Relaxed structures: amorphous Al74Hf26 oxynitride with 23% N

A learned potential made each cell by melting and quenching, and DFT then relaxed it at 0 K.

A cell of the glass, with its volume free (Al30Hf11N14O46), relaxed in r2SCAN+rVV10:
101
Lattice="10.517 0 0 0 10.517 0 0 0 10.517" pbc="T T T"
Hf 3.546 3.53 0.254
N 7.692 9.952 0.447
O 7.251 2.248 0.511
N 4.559 9.829 0.598
Al 0.827 5.26 0.91
N 6.547 7.311 0.943
Al 3.396 8.411 1.02
N 9.824 4.18 1.123
N 6.928 4.78 1.263
O 2.171 4.36 1.406
O 0.855 1.518 1.522
N 1.741 9.177 1.513
Al 7.522 0.796 1.599
O 3.847 6.84 1.659
Al 7.672 8.613 1.74
Hf 8.572 5.828 1.757
O 9.246 7.846 1.891
O 3.263 1.724 1.979
N 4.678 3.989 1.957
Al 5.41 5.868 2.006
Al 4.54 0.448 2.057
Al 10.157 2.638 2.119
Al 6.352 3.167 2.097
O 6.001 1.301 2.33
O 0.912 6.399 2.3
O 8.79 1.56 2.496
Al 1.894 0.366 2.552
Hf 0.425 8.308 2.926
Al 3.557 3.151 3.168
O 7.281 9.384 3.24
O 3.539 10.142 3.24
Hf 2.73 6.021 3.268
O 8.384 5.758 3.651
O 0.616 10.206 3.665
O 7.089 3.078 3.801
O 10.164 3.073 3.843
O 4.93 6.002 3.765
N 2.405 4.254 4.138
Al 8.609 2.155 4.204
N 2.353 7.779 4.4
O 4.556 2.46 4.479
O 1.963 1.529 4.623
Al 3.576 9.184 4.683
Al 1.136 3.179 4.814
O 10.213 7.561 4.828
Al 6.821 8.974 4.85
O 5.128 8.472 4.969
O 9.146 0.71 5.124
Al 8.833 6.484 5.165
Al 0.417 0.561 5.302
Al 6.124 2.97 5.311
Hf 5.368 6.469 5.624
Al 3.464 1.714 5.661
N 7.307 7.394 5.777
Al 1.168 7.936 5.768
O 3.807 10.499 5.954
O 7.976 2.63 6.062
O 6.839 10.277 6.087
O 5.687 4.49 6.173
O 9.378 5.27 6.344
O 0.895 9.641 6.286
N 0.405 2.566 6.398
Al 8.195 0.831 6.729
O 5.462 1.915 6.724
Al 9.395 3.539 6.683
Al 5.313 0.14 6.914
O 3.907 6.642 6.941
O 3.093 2.795 7.048
O 1.166 7.513 7.521
Al 7.573 7.86 7.545
O 9.479 0.046 7.631
O 9.299 7.634 7.614
O 1.539 5.013 7.699
Al 10.43 9.078 7.73
Al 1.493 3.237 7.759
Hf 4.834 3.649 7.888
Hf 10.204 5.938 8.291
O 9.786 3.849 8.392
O 7.523 1.207 8.486
Hf 2.78 6.413 8.544
O 6.251 7.16 8.539
O 4.92 9.97 8.472
O 7.577 9.238 8.584
N 6.737 3.806 8.904
Al 8.745 10.502 9.347
N 4.185 5.01 9.409
Al 6.378 2.058 9.479
O 1.732 2.906 9.531
O 10.368 9.271 9.517
N 4.563 2.053 9.555
O 2.087 0.253 9.706
Al 3.892 0.329 9.652
O 8.586 5.713 9.714
Hf 6.476 5.617 9.833
O 2.804 8.071 9.806
O 0.905 6.137 9.921
O 9.693 1.556 9.987
Hf 8.676 3.48 9.996
Hf 6.153 8.878 9.953
Al 0.925 1.527 10.248
Al 1.409 9.165 10.232

A cell of the glass, with its volume free (Al29Hf10N13O44), relaxed in r2SCAN+rVV10:
96
Lattice="10.2027 0 0 0 10.2027 0 0 0 10.2027" pbc="T T T"
Al 3.533 3.54 0.323
Al 0.949 1.395 0.419
Al 8.082 5.353 0.548
Hf 9.028 9.382 0.619
O 7.079 3.952 0.665
N 6.772 1.378 0.944
O 2.606 8.02 0.864
Al 1.142 4.199 1.135
O 0.857 9.802 1.141
O 9.788 5.024 1.18
N 2.714 5.128 1.301
Al 4.353 8.24 1.33
O 4.808 9.88 1.314
Al 6.014 2.937 1.638
O 0.862 2.533 1.847
N 4.191 2.706 1.866
O 9.851 7.668 1.945
O 7.72 6.164 2.133
Al 1.529 8.676 2.345
O 8.164 9.663 2.378
O 4.804 7.089 2.615
Al 4.334 0.815 2.733
Al 9.468 5.915 2.701
Al 7.36 1.041 2.761
Al 3.209 6.111 2.832
O 2.791 9.911 2.931
O 6.753 2.833 3.239
Al 6.457 6.712 3.257
Al 8.896 8.373 3.321
O 8.963 1.592 3.449
Al 3.331 3.385 3.449
O 2 7.305 3.406
Al 0.233 2.695 3.509
O 5.917 0.284 3.596
O 1.599 3.964 3.83
O 9.311 4.273 3.773
O 0.153 9.246 3.93
O 3.934 5.018 4.045
N 3.64 1.768 4.292
Al 7.627 3.874 4.324
O 9.792 6.698 4.304
N 7.347 7.996 4.257
Al 2.364 0.426 4.508
O 6.609 5.378 4.465
Al 9.61 0.529 4.736
N 0.904 1.523 4.862
Al 1.035 7.959 5.008
Hf 6.151 9.384 5.375
Hf 0.744 5.017 5.469
O 4.686 8.029 5.556
O 2.296 9.186 5.576
O 8.155 0.458 5.745
Al 4.26 2.097 5.938
Hf 4.928 5.578 5.857
O 7.886 3.323 5.988
Hf 8.223 7.069 5.951
N 1.884 6.564 6.082
O 5.671 1.101 6.232
N 9.826 8.348 6.407
N 4.565 3.79 6.54
Al 1.305 1.796 6.621
Al 7.22 1.815 6.642
Al 3.196 7.942 6.654
O 1.2 3.548 6.912
N 9.494 5.556 6.856
O 3.001 1.353 7.022
O 6.762 5.84 6.996
N 7.178 8.51 7.055
O 0.123 0.88 7.433
Al 8.03 4.56 7.551
O 4.394 6.661 7.628
Hf 8.93 9.759 7.728
Hf 0.579 7.112 7.787
O 7.531 1.039 8.183
O 6.77 3.396 8.218
Al 5.042 3.635 8.28
N 2.389 8.091 8.366
Al 0.69 4.038 8.527
Hf 6.303 7.396 8.546
Al 3.639 0.855 8.618
O 4.924 9.912 8.784
O 9.183 3.812 8.871
O 1.344 5.596 9
O 10.102 8.551 9.19
O 4.287 2.358 9.261
O 7.765 6.23 9.304
O 4.337 4.753 9.429
Hf 3.212 6.45 9.521
O 2.22 0.565 9.607
Hf 7.947 2.3 9.692
O 7.277 8.975 9.809
Al 1.693 9.082 9.757
O 1.608 3.166 9.855
N 9.451 1.005 10.058
O 4.974 7.377 10.148
Al 5.96 -0.001 10.175

A cell of the glass, with its volume free (Al29Hf10N13O44), relaxed in r2SCAN+rVV10:
96
Lattice="10.3028 0 0 0 10.3028 0 0 0 10.3028" pbc="T T T"
O 7.538 5.078 0.358
Hf 4.549 6.895 0.49
Al 0.591 2.993 0.913
Al 3.333 4.105 0.934
Hf 4.937 1.195 1.042
N 6.437 2.689 1.066
O 9.12 3.406 1.115
O 6.566 0.097 1.204
Hf 8.191 1.471 1.238
Al 7.21 8.776 1.188
Hf 1.14 6.043 1.345
Al 1.281 0.094 1.477
O 4.896 4.808 1.472
O 2.819 7.26 1.529
O 0.177 1.428 1.676
N 9.256 6.474 1.742
O 2.934 0.678 1.811
N 5.864 7.701 1.827
N 1.846 3.943 1.975
Al 8.386 4.88 1.998
O 8.487 9.134 2.434
O 0.877 9.105 2.617
Hf 5.883 3.465 3.003
Al 9.718 7.841 3.037
O 4.926 1.687 3.081
O 7.932 1.422 3.287
O 0.892 6.64 3.304
Al 3.449 0.848 3.564
N 7.735 4.194 3.607
Hf 2.345 8.02 3.635
Al 1.751 3.357 3.74
Hf 5.498 8.098 3.739
O 3.902 9.434 3.725
Al 8.33 10.058 4.021
O 3.958 6.807 4.081
O 0.023 3.525 4.222
Al 8.919 2.438 4.361
O 4.808 4.187 4.44
N 2.426 1.883 4.605
O 6.85 6.772 4.667
O 9.634 0.743 4.911
O 2.113 4.767 4.92
N 9.21 8.38 4.875
N 6.701 9.529 4.852
Al 7.623 5.236 5.13
Al 3.769 5.359 5.077
Al 0.463 4.597 5.628
N 1.853 8.31 5.588
Al 7.555 8.065 5.691
O 9.283 5.611 5.933
O 8.282 2.651 6.025
Hf 0.231 9.476 5.986
Al 6.203 0.094 6.381
Al 2.286 2.208 6.379
O 6.631 4.74 6.564
O 4.023 6.184 6.692
O 5.838 1.769 6.79
N 0.759 3.271 6.918
Al 2.534 7.233 6.877
Al 9.56 2.328 7.236
O 6.802 7.322 7.221
O 5.052 9.346 7.174
Al 7.025 3.13 7.26
O 1.219 5.997 7.348
O 3.273 3.494 7.431
Al 9.772 6.623 7.386
Al 5.671 5.927 7.515
N 2.738 0.83 7.638
O 7.477 9.864 7.552
O 10.152 0.712 7.691
N 10.023 8.447 7.797
Hf 4.439 2.114 8.322
O 8.534 3.14 8.426
O 2.614 8.203 8.354
Al 3.813 9.56 8.377
Hf 1.73 4.315 8.535
Al 6.422 8.577 8.466
O 6.021 3.323 8.709
O 8.932 5.91 8.736
Al 8.809 9.698 8.719
Al 1.299 0.973 8.768
Al 1.056 8.442 9.105
O 5.404 5.692 9.262
O 4.915 8.296 9.426
O 4.606 0.456 9.477
O 1.312 2.493 9.62
Al 8.876 4.347 9.65
N 7.815 8.386 9.795
O 8.85 0.65 9.918
O 1.308 9.967 9.992
O 0.327 4.633 10.074
O 2.794 5.335 10.064
Al 8.892 6.966 10.224
O 0.425 7.321 10.206
O 3.992 2.822 10.263
Al 5.998 4.197 10.269

A cell of the glass, with its volume free (Al30Hf11N14O46), relaxed in r2SCAN+rVV10:
101
Lattice="10.4493 0 0 0 10.4493 0 0 0 10.4493" pbc="T T T"
O 1.759 3.764 0.131
Al 1.192 2.12 0.21
Hf 3.601 7.816 0.391
O 5.333 6.528 0.487
O 2.792 5.872 0.617
Al 8.78 1.9 0.727
Al 9.269 6.14 0.672
O 4.159 3.243 0.832
O 1.741 8.446 0.784
O 4.03 9.995 0.796
N 9.708 0.239 0.868
O 10.171 2.774 1.311
Al 8.501 9.276 1.264
N 7.149 1.861 1.446
O 1.919 1.233 1.539
Al 2.848 4.323 1.501
O 9.318 7.714 1.512
O 6.762 9.24 1.699
Al 5.638 2.846 1.768
Al 3.503 0.657 2.132
O 6.363 4.417 2.136
Al 5.269 5.823 2.079
O 9.867 5.395 2.174
O 4.071 7.811 2.495
Hf 0.485 0.205 2.613
Al 5.779 8.323 2.828
O 1.838 3.795 2.855
O 3.937 5.033 2.861
Al 10.41 7.008 2.887
Hf 6.823 0.546 2.972
N 4.837 1.677 2.981
O 8.756 9.897 3.111
Hf 10.33 3.469 3.246
O 6.318 6.72 3.214
O 0.546 8.748 3.439
O 2.599 10.226 3.403
O 1.649 6.601 3.5
Hf 2.552 8.332 3.886
O 5.558 9.61 3.936
N 0.095 1.58 4.008
Hf 6.988 4.868 4.056
Hf 2.597 4.926 4.403
O 9.431 7.046 4.389
Al 9.198 8.874 4.521
N 8.653 3.861 4.561
Al 4.621 2.267 4.751
O 7.24 1.058 4.907
O 0.683 4.603 5.025
N 5.883 3.631 5.13
O 7.657 8.777 5.329
N 3.323 3.407 5.606
Al 6.223 9.93 5.595
Al 7.751 2.576 5.728
Al 0.075 1.079 5.759
Hf 9.51 5.47 5.755
O 7.329 5.927 5.772
O 10.161 9.73 5.806
N 4.721 0.804 5.928
O 3.67 6.115 5.877
O 2.343 8.722 5.967
O 5.416 8.331 6.235
Al 6.978 7.512 6.312
Al 3.125 0.058 6.387
N 1.688 1.198 6.725
O 9.323 2.083 6.664
Hf 4.809 4.615 6.67
Al 0.555 8.622 6.9
Al 2.238 2.963 7.023
O 10.209 7.031 7.015
O 6.774 2.607 7.306
Al 5.706 1.156 7.426
O 6.777 10.209 7.414
Hf 3.942 7.848 7.545
O 8.996 4.732 7.642
O 0.933 3.817 7.917
O 7.707 7.561 7.936
O 5.315 6.192 8.026
Al 9.732 3.035 8.137
N 3.346 9.859 8.106
O 3.486 3.813 8.188
Al 1.748 0.444 8.472
Al 9.036 6.363 8.474
N 0.537 9.368 8.605
Al 6.944 8.996 8.693
N 2.587 7.169 8.909
Al 6.809 2.673 9.122
O 0.232 1.491 9.154
N 5.371 1.459 9.202
Hf 1.769 5.281 9.292
O 5.258 8.689 9.274
O 2.698 1.562 9.549
O 8.517 2.606 9.491
O 5.838 4.051 9.479
Al 9.749 10.347 9.534
Al 4.1 2.794 9.568
Al 6.161 5.766 9.573
Al 4.373 10.396 9.553
N 0.021 6.364 9.712
Al 1.034 7.957 9.704
O 8.199 9.457 9.796
O 7.908 5.948 9.968

A cell of the glass, with its volume free (Al29Hf10N13O44), relaxed in r2SCAN+rVV10:
96
Lattice="10.3454 0 0 0 10.3454 0 0 0 10.3454" pbc="T T T"
Hf 7.126 1.616 0.008
Al 1.459 10.035 0.137
Hf 9.815 4.629 0.204
Hf 2.975 2.186 0.278
N 5.605 5.818 0.276
Al 4.053 6.827 0.275
N 9.065 2.629 0.538
O 6.12 3.328 0.461
O 8.335 10.256 0.522
O 1.508 3.516 0.934
N 4.911 1.077 0.952
O 0.815 6.118 1.025
O 1.668 8.457 1.049
Hf 7.19 6.984 1.131
O 8.261 5.339 1.509
O 2.085 0.833 1.589
Al 5.109 4.56 1.628
O 3.538 5.809 1.679
O 3.824 3.271 2.05
Hf 0.122 2.191 2.053
Al 0.535 7.547 2.11
Al 8.779 9.742 2.163
N 9.068 7.947 2.289
O 6.063 7.853 2.423
O 10.333 0.096 2.477
Al 4.587 1.695 2.578
O 10.289 4.214 2.634
Hf 1.932 4.957 2.57
O 8.629 2.32 3.048
O 6.159 4.459 3.08
Al 1.704 0.312 3.343
Hf 8.321 4.347 3.334
O 7.537 9.995 3.424
O 1.35 6.766 3.475
O 5.776 1.815 3.827
Al 6.214 8.817 3.824
O 3.457 1.2 3.904
N 1.063 1.912 4.021
Al 8.669 7.73 4.09
O 8.916 5.966 4.328
O 2.03 9.219 4.335
O 2.333 4.351 4.494
Hf 7.64 1.509 4.555
O 4.867 9.541 4.588
Al 2.665 2.618 4.709
Al 5.775 3.993 4.815
O 7.087 7.815 4.981
Al 1.346 7.573 5.093
Al 4.862 0.988 5.29
N 7.505 3.476 5.275
N 9.904 8.185 5.435
O 5.367 5.486 5.535
Al 3.406 9.196 5.476
O 9.178 0.86 5.611
Al 0.317 1.904 5.684
O 4.452 2.884 5.68
Al 9.521 6.385 5.953
O 6.439 0.769 6.124
O 10.103 3.593 6.107
O 0.86 6.057 6.111
O 2.779 7.756 6.245
Al 1.539 4.461 6.257
Al 6.408 6.656 6.269
O 1.993 2.634 6.443
Al 9.753 9.717 6.406
O 3.651 0.278 6.494
O 0.844 0.354 6.745
N 8.097 5.982 6.962
Hf 8.323 3.811 7.233
O 3.071 5.002 7.217
Al 4.279 3.697 7.351
Al 3.576 6.737 7.525
N 5.315 7.362 7.582
Al 7.206 0.533 7.665
O 8.595 9.68 7.748
Hf 2.328 1.08 7.873
O 5.899 3.99 7.952
N 8.061 1.987 8.431
O 10.167 3.783 8.649
O 3.55 2.618 8.672
Al 8.484 6.453 8.653
Al 6.043 8.362 8.886
N 6.168 10.279 9.017
Al 9.802 2.169 9.25
O 10.147 6.361 9.168
O 8.015 4.868 9.314
O 2.798 6.917 9.26
N 1.041 1.303 9.545
O 0.266 8.936 9.516
Al 8.849 9.213 9.471
O 3.074 10.304 9.528
Al 6.307 4.549 9.551
N 7.695 7.787 9.602
Al 1.129 7.3 9.896
Al 4.725 10.097 10.141
O 4.882 8.365 10.33

A cell of the glass, with its volume free (Al29Hf10N13O44), relaxed in r2SCAN+rVV10:
96
Lattice="10.3679 0 0 0 10.3679 0 0 0 10.3679" pbc="T T T"
Al 9.733 5.144 0.243
O 4.504 1.695 0.416
Al 2.546 5.678 0.352
Hf 2.516 2.242 0.493
O 0.852 5.969 0.674
O 5.043 9.275 0.802
O 0.877 8.93 1.145
O 3.032 4.199 1.17
O 3.201 7.074 1.227
Al 9.869 0.976 1.316
Al 7.671 3.522 1.403
Al 4.887 0.421 1.569
N 8.605 5.07 1.618
Hf 5.138 7.421 1.784
N 1.036 2.009 2.017
N 8.73 2.214 2.115
O 8.897 10.1 2.272
Hf 1.351 7.439 2.368
O 6.93 8.101 2.484
O 3.461 0.445 2.599
O 5.077 5.55 2.607
O 6.103 0.893 2.768
O 6.506 3.449 2.832
Al 3.498 4.729 2.809
Al 8.548 8.531 2.891
Al 7.88 0.968 3.111
Al 10.024 2.979 3.186
Al 9.062 5.684 3.322
O 3.798 3.051 3.435
N 9.876 7.383 3.374
N 2.345 5.852 3.606
Al 5.425 2.337 3.658
Hf 2.209 1.819 3.799
Al 6.295 4.933 3.76
N 4.69 8.121 3.886
O 2.1 8.632 3.884
Al 3.592 9.61 3.917
O 7.457 6.167 4.011
N 9.935 4.418 4.291
Al 6.513 7.751 4.323
O 0.356 1.989 4.631
O 7.99 8.79 4.682
O 8.156 1.202 4.841
Hf 3.019 7.03 5.034
Al 9.839 8.131 5.113
N 2.9 0.465 5.167
O 5.561 1.8 5.301
O 0.006 9.826 5.262
N 5.643 4.568 5.36
Al 9.714 1.034 5.882
Al 0.317 3.816 5.864
Al 1.643 9.562 5.928
O 1.071 7.695 6.028
O 2.22 3.096 6.101
O 6.339 7.4 6.093
Al 7.022 1.004 6.197
Al 5.57 3.177 6.416
O 6.135 9.868 6.46
Al 5.644 5.887 6.595
O 9.019 7.568 6.626
Al 7.531 8.655 6.621
O 3.186 8.756 6.581
Al 2.758 1.472 6.749
N 3.799 6.156 6.768
O 8.476 0.041 7.107
N 9.667 2.713 7.05
O 0.813 5.199 7.146
O 1.2 0.654 7.192
Al 4.565 9.675 7.166
N 6.904 2.384 7.45
Hf 2.768 4.469 7.678
O 4.12 0.899 7.787
O 4.521 3.406 7.839
Hf 0.147 7.088 7.85
O 6.821 5.429 7.955
Al 3.366 7.408 8.11
Hf 8.181 3.772 8.266
O 7.397 8.388 8.513
O 4.669 8.544 8.539
Hf 0.371 1.977 8.713
O 1.804 8.019 8.748
Al 8.477 9.984 8.884
O 9.898 8.853 8.964
Hf 5.661 1.961 9.061
N 1.983 3.142 9.133
O 3.143 5.87 9.136
O 9.064 6.044 9.138
Al 7.387 6.677 9.095
O 6.698 0.182 9.452
O 9.654 3.579 9.674
Al 5.954 8.871 9.677
Al 1.058 9.272 9.825
O 1.656 0.596 9.908
O 9.406 0.827 9.92
O 6.977 3.222 10.058
O 6.246 7.153 10.35
